Relaxed structures from a DFT study of interstitial H in amorphous In-Ga-Zn oxide (In:Ga:Zn = 1:3:6)

They can include metastable forms and reference structures, such as a clean host or a free molecule. Learned potentials proposed many of the starting structures, and made any amorphous part.

A periodic cell (Ga21In7O84Zn42), relaxed in r2SCAN:
154
Lattice="12.4301 0 0 0 12.4301 0 0 0 12.4301" pbc="T T T"
Ga 8.203 9.451 0.123
Zn 5.605 11.234 0.07
Zn 3.31 1.486 0.329
O 0.549 4.367 0.279
Zn 6.211 6.894 0.585
Ga 3.734 8.862 0.606
O 7.559 11.052 0.831
Zn 5.09 4.118 0.854
O 3.506 5.245 0.986
O 4.471 0.139 1.123
Zn 11.373 3.474 1.163
Ga 8.795 12.368 1.194
Zn 11.304 8.553 1.314
Ga 1.955 4.366 1.443
O 9.383 8.87 1.376
O 5.176 9.729 1.359
O 11.492 6.521 1.505
O 2.49 2.637 1.701
Zn 9.572 5.858 1.724
O 0.529 9.86 1.709
O 2.647 8.072 1.835
O 10.603 12.151 1.852
Zn 5.925 1.025 2.042
O 9.637 3.87 2.103
O 7.836 1.133 2.155
O 5.881 3.045 2.214
O 5.654 6.422 2.316
Zn 7.898 3.079 2.533
Zn 0.043 11.558 2.556
O 1.617 0.213 2.651
O 12.279 2.922 2.831
Zn 3.481 12.123 2.798
In 3.558 6.556 2.94
O 1.64 5.386 2.965
Ga 1.379 1.954 3.084
Zn 0.177 6.765 3.11
Ga 1.761 9.266 3.072
O 8.471 6.533 3.296
Zn 5.412 9.865 3.255
In 9.203 8.61 3.432
O 11.273 8.277 3.462
O 3.247 10.329 3.453
Zn 10.611 3.245 3.721
Ga 6.419 7.278 3.697
Zn 10.247 0.02 3.754
O 4.888 0.865 3.817
O 7.195 8.98 3.917
In 4.99 3.07 4.119
O 1.594 7.747 4.225
O 4.62 7.947 4.276
O 0.637 10.418 4.266
O 7.301 3.64 4.435
O 9.648 1.719 4.495
O 2.46 2.597 4.487
O 4.1 4.952 4.456
O 12.115 0.534 4.571
Zn 2.125 4.47 4.632
O 9.823 10.706 4.566
O 10.471 4.639 5.08
In 8.424 5.326 5.085
Zn 3.712 9.484 5.15
O 5.302 10.776 5.138
In 11.456 9.392 5.234
Zn 7.944 2.096 5.425
Ga 0.905 11.877 5.377
Ga 5.453 0.272 5.513
O 6.716 6.687 5.457
O 7.302 0.289 5.739
O 9.605 8.175 5.725
Zn 10.996 1.423 5.86
Zn 7.667 8.351 5.908
O 0.964 5.113 5.983
Zn 4.969 5.896 5.953
Zn 1.406 6.996 6.007
Zn 8.697 11.405 5.975
O 5.027 2.158 6.121
O 2.348 0.2 6.172
Zn 2.794 2.069 6.312
Ga 11.775 4.401 6.337
O 12.264 8.02 6.688
O 12.38 10.937 6.778
O 11.935 2.657 6.935
O 3.322 6.495 6.917
O 2.821 9.629 6.858
Zn 6.108 10.607 6.901
O 9.983 0.225 7.115
O 8.633 5.836 7.134
O 7.797 9.892 7.079
O 8.145 2.736 7.284
In 10.378 7.106 7.346
O 5.026 12.038 7.464
O 5.685 4.941 7.552
Zn 0.943 9.434 7.617
Zn 3.102 11.55 7.563
Ga 5.171 3.199 7.694
O 3.22 3.422 7.671
Zn 3.672 8.156 7.761
O 11.137 5.185 7.917
Ga 11.279 11.682 8.102
Ga 8.766 1.269 8.16
Zn 9.031 4.193 8.25
Ga 2.927 5.183 8.268
Zn 7.013 6.133 8.403
Ga 11.765 2.255 8.737
O 1.411 6.217 8.757
O 10.427 10.288 8.8
O 7.763 12.418 8.917
O 12.257 0.516 9.031
O 6.615 7.992 9.019
In 8.432 9.357 9.028
Zn 5.764 0.183 9.148
O 9.951 2.372 9.232
O 5.367 2.241 9.278
Ga 12.371 5.256 9.332
O 9.832 7.792 9.254
O 0.73 9.057 9.441
O 2.787 11.714 9.39
O 0.377 3.489 9.576
O 3.523 8.324 9.585
O 8.211 5.219 9.721
O 3.579 4.876 9.962
Ga 1.789 7.687 9.999
Zn 11.275 9.081 10.084
Zn 1.381 0.139 10.311
Zn 3.533 2.982 10.261
Zn 3.516 10.243 10.284
Zn 9.644 6.436 10.648
O 11.519 6.059 10.664
Ga 5.786 8.42 10.663
O 5.418 10.219 10.727
Zn 8.046 11.948 10.801
O 8.662 10.131 10.894
O 6.222 0.298 11.11
O 2.209 1.783 11.103
Ga 6.155 2.123 11.066
Zn 9.595 2.237 11.21
Zn 0.677 2.907 11.434
O 7.779 2.898 11.414
Ga 7.697 4.757 11.455
Zn 3.535 5.98 11.564
O 1.784 6.903 11.601
O 0.393 11.779 11.791
O 9.386 0.398 11.909
O 4.674 2.709 11.93
O 4.605 7.615 11.924
O 7.209 8.068 11.896
O 11.871 8.908 11.886
O 6.067 5.216 12.024
O 2.623 9.913 11.995
O 11.346 2.244 12.065
O 9.025 5.68 12.308
Zn 0.085 6.321 12.295
Ga 0.824 10.062 12.286
Zn 11.327 0.287 12.395
